Relaxed crystal structures

Cs2TiF6 (P-3m1), relaxed in HSEsol:
{"group": "P-3m1", "cell": {"a": 6.145, "c": 4.988}, "sites": [["Cs", "2d", "1/3", "2/3", 0.6986], ["Ti", "1a", 0, 0, 0], ["F", "6i", 0.1447, -0.1447, 0.209]]}

Cs2TiO3 (Cmcm), relaxed in HSEsol:
{"group": "Cmcm", "cell": {"a": 12.613, "b": 7.05, "c": 6.091}, "sites": [["Cs", "8g", 0.1554, 0.3027, 0.25], ["Ti", "4c", 0, 0.8459, 0.25], ["O", "4a", 0, 0, 0], ["O", "8g", 0.1153, 0.7077, 0.25]]}

Cs2Ti2O5 (C2/m), relaxed in HSEsol:
{"group": "C2/m", "cell": {"a": 11.303, "b": 3.804, "c": 7.398, "beta": 101.19}, "sites": [["Cs", "4i", 0.3964, 0, 0.1501], ["Ti", "4i", 0.1465, 0, 0.4179], ["O", "4i", 0.1192, 0, 0.1841], ["O", "4i", 0.3214, 0, 0.5183], ["O", "2c", 0, 0, 0.5]]}

CsTlTi2O5 (Cm), relaxed in HSEsol:
{"group": "Cm", "cell": {"a": 11.345, "b": 3.719, "c": 7.395, "beta": 103.62}, "sites": [["Cs", "2a", 0.396, 0, 0.135], ["Tl", "2a", 0.6022, 0, 0.859], ["Ti", "2a", 0.1569, 0, 0.4186], ["Ti", "2a", 0.8733, 0, 0.578], ["O", "2a", 0.1338, 0, 0.184], ["O", "2a", 0.9348, 0, 0.8154], ["O", "2a", 0.3362, 0, 0.5195], ["O", "2a", 0.6921, 0, 0.4976], ["O", "2a", 0.0017, 0, 0.466]]}

CsTlTiO3 (P21/m), relaxed in HSEsol:
{"group": "P2_1/m", "cell": {"a": 8.657, "b": 3.79, "c": 7.196, "beta": 94.75}, "sites": [["Cs", "2e", 0.2006, 0.75, 0.6195], ["Tl", "2e", 0.4405, 0.75, 0.1966], ["Ti", "2e", 0.1288, 0.25, 0.0825], ["O", "2e", 0.9067, 0.25, 0.9841], ["O", "2e", 0.3303, 0.25, 1.0074], ["O", "2e", 0.1389, 0.25, 0.3196]]}

CsTlTiO3 (Cmcm), relaxed in HSEsol:
{"group": "Cmcm", "cell": {"a": 5.685, "b": 15.324, "c": 5.397}, "sites": [["Cs", "4c", 0, 0.7552, 0.25], ["Tl", "4c", 0, 0.4149, 0.25], ["Ti", "4c", 0, 0.0423, 0.25], ["O", "4c", 0, 0.1545, 0.25], ["O", "8e", 0.2188, 0, 0]]}

CsTl3TiO4 (P1), relaxed in HSEsol:
{"group": "P1", "cell": {"a": 8.194, "b": 5.977, "c": 4.727, "alpha": 112.29, "beta": 107.67, "gamma": 81.33}, "sites": [["Cs", "1a", 0.6, 0.2, 0.4], ["Tl", "1a", 0.3235, 0.7973, 0.5208], ["Tl", "1a", 0.1954, 0.4082, 0.7923], ["Tl", "1a", 0.8113, 0.6206, 0.1892], ["Ti", "1a", 0.0047, 0.0185, -0.0542], ["O", "1a", 0.1896, 0.0845, 0.2935], ["O", "1a", 0.8247, 0.9389, 0.0059], ["O", "1a", 0.0667, 0.7564, 0.6203], ["O", "1a", 0.9525, 0.2891, 0.8408]]}

CsTlTiO3 (Cmcm), relaxed in r2SCAN:
{"group": "Cmcm", "cell": {"a": 5.771, "b": 15.417, "c": 5.46}, "sites": [["Cs", "4c", 0, 0.7552, 0.25], ["Tl", "4c", 0, 0.4148, 0.25], ["Ti", "4c", 0, 0.0421, 0.25], ["O", "4c", 0, 0.1549, 0.25], ["O", "8e", 0.2179, 0, 0]]}

CsTlTiO3 (P4/nmm), relaxed in HSEsol:
{"group": "P4/nmm", "origin": 2, "cell": {"a": 3.873, "c": 14.357}, "sites": [["Cs", "2c", 0.25, 0.25, 0.6029], ["Tl", "2c", 0.25, 0.25, 0.9115], ["Ti", "2c", 0.25, 0.25, 0.231], ["O", "2c", 0.25, 0.25, 0.3497], ["O", "4f", 0.75, 0.25, 0.2012]]}

CsTlTiO3 (P21), relaxed in HSEsol:
{"group": "P2_1", "cell": {"a": 7.525, "b": 5.766, "c": 6.01, "beta": 112.86}, "sites": [["Cs", "2a", 0.8184, 0.56, 0.4152], ["Tl", "2a", 0.5217, 0.5786, 0.7783], ["Ti", "2a", 0.155, 0.5903, 0.1179], ["O", "2a", -0.0065, 0.8457, 0.0571], ["O", "2a", 0.3588, 0.6528, 0.0473], ["O", "2a", 0.2222, 0.5363, 0.4273]]}
